Relaxed structures: Pm-3m RbHgF3(110) on Fd-3m Si(100)

3 cells of RbHgF3(110) on 6 of Si(100), with [1-11] along [011]; the film is strained by +3.8% and −2.1% in the plane and −0.7% along its normal. The learned potential PET-MAD placed the film on the substrate, for up to three pairs of terminations. DFT then relaxed up to 6 Å on each side of the interface, with the rest of the substrate held and the rest of the film rigid, and the same atoms of each slab alone.

The interface (63 F, 12 H, 21 Hg, 21 Rb and 102 Si atoms), relaxed in r2SCAN+rVV10:
219
Lattice="7.6806 0 0 0 11.5209 0 0 0 60.48" pbc="T T F"
H 1.923 1.66 7.327
H 5.763 1.66 7.327
H 1.923 5.5 7.327
H 5.763 5.5 7.327
H 1.923 9.34 7.327
H 5.763 9.34 7.327
H 1.915 3.691 8.477
H 5.755 3.691 8.477
H 1.915 7.531 8.477
H 5.755 7.531 8.477
H 1.915 11.371 8.477
H 5.755 11.371 8.477
Si 1.92 2.223 8.701
Si 5.76 2.223 8.701
Si 1.92 6.063 8.701
Si 5.76 6.063 8.701
Si 1.92 9.904 8.701
Si 5.76 9.904 8.701
Si 3.839 1.896 9.992
Si 7.679 1.896 9.992
Si 3.839 5.736 9.992
Si 7.679 5.736 9.992
Si 3.839 9.576 9.992
Si 7.679 9.576 9.992
Si 0 3.818 11.348
Si 3.841 3.818 11.348
Si 0 7.658 11.348
Si 3.841 7.658 11.348
Si 0 11.498 11.348
Si 3.841 11.498 11.348
Si 1.92 0.002 12.704
Si 5.76 0.002 12.704
Si 1.92 3.842 12.704
Si 5.76 3.842 12.704
Si 1.92 7.683 12.704
Si 5.76 7.683 12.704
Si 1.92 1.92 14.059
Si 5.76 1.92 14.059
Si 1.92 5.76 14.059
Si 5.76 5.76 14.059
Si 1.92 9.601 14.059
Si 5.76 9.601 14.059
Si 0 1.92 15.417
Si 3.84 1.92 15.417
Si 0 5.76 15.417
Si 3.84 5.76 15.417
Si 0 9.601 15.417
Si 3.84 9.601 15.417
Si 0 0 16.775
Si 3.84 0 16.775
Si 0 3.84 16.775
Si 3.84 3.84 16.775
Si 0 7.681 16.775
Si 3.84 7.681 16.775
Si 1.92 0 18.132
Si 5.76 0 18.132
Si 1.92 3.84 18.132
Si 5.76 3.84 18.132
Si 1.92 7.681 18.132
Si 5.76 7.681 18.132
Si 1.92 1.92 19.49
Si 5.76 1.92 19.49
Si 1.92 5.76 19.49
Si 5.76 5.76 19.49
Si 1.92 9.601 19.49
Si 5.76 9.601 19.49
Si 0 1.92 20.848
Si 3.84 1.92 20.848
Si 0 5.76 20.848
Si 3.84 5.76 20.848
Si 0 9.601 20.848
Si 3.84 9.601 20.848
Si 0 0 22.206
Si 3.84 0 22.206
Si 0 3.84 22.206
Si 3.84 3.84 22.206
Si 0 7.681 22.206
Si 3.84 7.681 22.206
Si 1.92 0 23.563
Si 5.76 0 23.563
Si 1.92 3.84 23.563
Si 5.76 3.84 23.563
Si 1.92 7.681 23.563
Si 5.76 7.681 23.563
Si 1.92 1.92 24.921
Si 5.76 1.92 24.921
Si 1.92 5.76 24.921
Si 5.76 5.76 24.921
Si 1.92 9.601 24.921
Si 5.76 9.601 24.921
Si 7.666 9.585 26.235
Si 0.001 1.856 26.277
Si 3.84 1.975 26.288
Si 3.849 5.712 26.294
Si 7.677 5.812 26.279
Si 3.851 9.589 26.337
Si 0.081 3.834 27.518
Si 3.881 0.076 27.631
Si 7.594 11.421 27.647
Si 3.835 7.591 27.672
Si 7.633 7.756 27.673
Si 3.85 3.843 27.76
Si 5.921 3.783 28.927
Si 1.906 11.477 28.876
Si 1.88 7.6 29.015
Si 1.855 3.879 29.093
Si 5.72 7.715 29.114
Si 5.718 11.51 29.149
Si 1.218 1.837 30.081
Si 6.475 5.71 30.123
Si 2.549 9.57 30.096
Si 6.509 1.936 30.295
Si 1.227 5.78 30.422
Si 4.951 9.617 30.406
F 5.67 5.455 31.516
F 1.806 1.609 31.586
F 1.851 9.633 31.563
Hg 6.665 2.476 32.666
Hg 1.954 6.147 32.726
Hg 4.702 9.966 32.823
F 0.551 3.921 33.418
F 3.419 7.764 33.388
F 5.832 0.395 33.639
Rb 3.104 2.468 33.701
Rb 0.458 10.268 33.718
Rb 5.687 6.355 33.892
F 0.641 7.237 34.424
F 3.236 10.744 34.379
F 5.673 3.39 34.51
F 3.106 5.152 34.553
F 5.786 9.056 34.726
F 0.795 1.291 34.754
Hg 2.114 0.337 36.211
Rb 0.672 4.122 36.238
Hg 4.539 4.252 36.24
Hg 7.182 8.055 36.242
Rb 3.242 8.172 36.188
Rb 5.932 0.475 36.384
F 3.419 2.247 36.436
F 0.85 9.916 36.446
F 5.946 6.077 36.534
F 0.771 1.35 37.797
F 5.892 3.27 37.797
F 3.332 5.19 37.797
F 0.771 7.111 37.797
F 5.892 9.031 37.797
F 3.332 10.951 37.797
F 5.892 0.39 39.387
Rb 3.332 2.31 39.387
Hg 7.172 2.31 39.387
F 0.771 4.23 39.387
Hg 2.051 6.15 39.387
Rb 5.892 6.15 39.387
F 3.332 8.071 39.387
Rb 0.771 9.991 39.387
Hg 4.612 9.991 39.387
F 0.771 1.35 40.977
F 5.892 3.27 40.977
F 3.332 5.19 40.977
F 0.771 7.111 40.977
F 5.892 9.031 40.977
F 3.332 10.951 40.977
Hg 2.051 0.39 42.567
Rb 5.892 0.39 42.567
F 3.332 2.31 42.567
Rb 0.771 4.23 42.567
Hg 4.612 4.23 42.567
F 5.892 6.15 42.567
Rb 3.332 8.071 42.567
Hg 7.172 8.071 42.567
F 0.771 9.991 42.567
F 0.771 1.35 44.158
F 5.892 3.27 44.158
F 3.332 5.19 44.158
F 0.771 7.111 44.158
F 5.892 9.031 44.158
F 3.332 10.951 44.158
F 5.892 0.39 45.748
Rb 3.332 2.31 45.748
Hg 7.172 2.31 45.748
F 0.771 4.23 45.748
Hg 2.051 6.15 45.748
Rb 5.892 6.15 45.748
F 3.332 8.071 45.748
Rb 0.771 9.991 45.748
Hg 4.612 9.991 45.748
F 0.771 1.35 47.338
F 5.892 3.27 47.338
F 3.332 5.19 47.338
F 0.771 7.111 47.338
F 5.892 9.031 47.338
F 3.332 10.951 47.338
Rb 5.957 0.32 48.723
Rb 0.837 4.16 48.723
Rb 3.397 8.001 48.723
F 3.463 2.21 48.849
F 6.024 6.05 48.849
F 0.903 9.89 48.849
Hg 2.08 0.356 48.964
Hg 4.64 4.196 48.964
Hg 7.2 8.037 48.964
F 0.591 1.502 50.146
F 3.151 5.343 50.146
F 5.711 9.183 50.146
F 5.395 3.535 51.115
F 0.275 7.376 51.115
F 2.835 11.216 51.115
F 5.601 0.492 51.523
F 0.481 4.332 51.523
F 3.041 8.172 51.523
Rb 2.849 2.565 51.879
Rb 5.409 6.405 51.879
Rb 0.289 10.245 51.879
Hg 6.938 2.373 51.99
Hg 1.818 6.213 51.99
Hg 4.378 10.053 51.99
F 0.629 1.31 53.118
F 3.19 5.15 53.118
F 5.75 8.991 53.118

The strained slab of Pm-3m RbHgF3(110) alone (63 F, 21 Hg and 21 Rb atoms), relaxed in r2SCAN+rVV10:
105
Lattice="7.6806 0 0 0 11.5209 0 0 0 34.56" pbc="T T F"
F 0.632 1.299 6.756
F 3.194 5.136 6.756
F 5.753 8.98 6.756
Hg 6.951 2.362 7.889
Hg 1.832 6.2 7.89
Hg 4.39 10.042 7.89
Rb 2.863 2.552 7.978
Rb 5.421 6.396 7.975
Rb 0.294 10.241 7.982
F 5.61 0.483 8.349
F 0.502 4.313 8.353
F 3.064 8.153 8.351
F 5.399 3.536 8.749
F 0.278 7.374 8.749
F 2.833 11.211 8.749
F 0.579 1.484 9.712
F 3.147 5.336 9.714
F 5.707 9.179 9.714
Hg 2.081 0.336 10.888
Hg 4.642 4.178 10.888
Hg 7.202 8.018 10.887
F 3.466 2.189 10.998
F 6.033 6.027 10.999
F 0.908 9.867 11.002
Rb 5.96 0.285 11.131
Rb 0.836 4.127 11.13
Rb 3.398 7.965 11.129
F 0.778 1.33 12.511
F 5.898 3.25 12.511
F 3.338 5.17 12.511
F 0.778 7.09 12.511
F 5.898 9.011 12.511
F 3.338 10.931 12.511
F 5.898 0.37 14.101
Rb 3.338 2.29 14.101
Hg 7.178 2.29 14.101
F 0.778 4.21 14.101
Hg 2.058 6.13 14.101
Rb 5.898 6.13 14.101
F 3.338 8.051 14.101
Rb 0.778 9.971 14.101
Hg 4.618 9.971 14.101
F 0.778 1.33 15.691
F 5.898 3.25 15.691
F 3.338 5.17 15.691
F 0.778 7.09 15.691
F 5.898 9.011 15.691
F 3.338 10.931 15.691
Hg 2.058 0.37 17.281
Rb 5.898 0.37 17.281
F 3.338 2.29 17.281
Rb 0.778 4.21 17.281
Hg 4.618 4.21 17.281
F 5.898 6.13 17.281
Rb 3.338 8.051 17.281
Hg 7.178 8.051 17.281
F 0.778 9.971 17.281
F 0.778 1.33 18.871
F 5.898 3.25 18.871
F 3.338 5.17 18.871
F 0.778 7.09 18.871
F 5.898 9.011 18.871
F 3.338 10.931 18.871
F 5.898 0.37 20.461
Rb 3.338 2.29 20.461
Hg 7.178 2.29 20.461
F 0.778 4.21 20.461
Hg 2.058 6.13 20.461
Rb 5.898 6.13 20.461
F 3.338 8.051 20.461
Rb 0.778 9.971 20.461
Hg 4.618 9.971 20.461
F 0.778 1.33 22.051
F 5.898 3.25 22.051
F 3.338 5.17 22.051
F 0.778 7.09 22.051
F 5.898 9.011 22.051
F 3.338 10.931 22.051
Rb 5.964 0.3 23.437
Rb 0.843 4.141 23.437
Rb 3.403 7.981 23.437
F 3.47 2.19 23.563
F 6.03 6.03 23.563
F 0.91 9.87 23.563
Hg 2.087 0.336 23.677
Hg 4.647 4.176 23.677
Hg 7.207 8.017 23.677
F 0.598 1.482 24.859
F 3.158 5.323 24.859
F 5.718 9.163 24.859
F 5.402 3.515 25.828
F 0.282 7.356 25.828
F 2.842 11.196 25.828
F 5.608 0.472 26.236
F 0.487 4.312 26.236
F 3.048 8.152 26.236
Rb 2.856 2.545 26.592
Rb 5.416 6.385 26.592
Rb 0.295 10.225 26.592
Hg 6.945 2.353 26.704
Hg 1.825 6.193 26.704
Hg 4.385 10.033 26.704
F 0.636 1.29 27.831
F 3.196 5.13 27.831
F 5.756 8.971 27.831
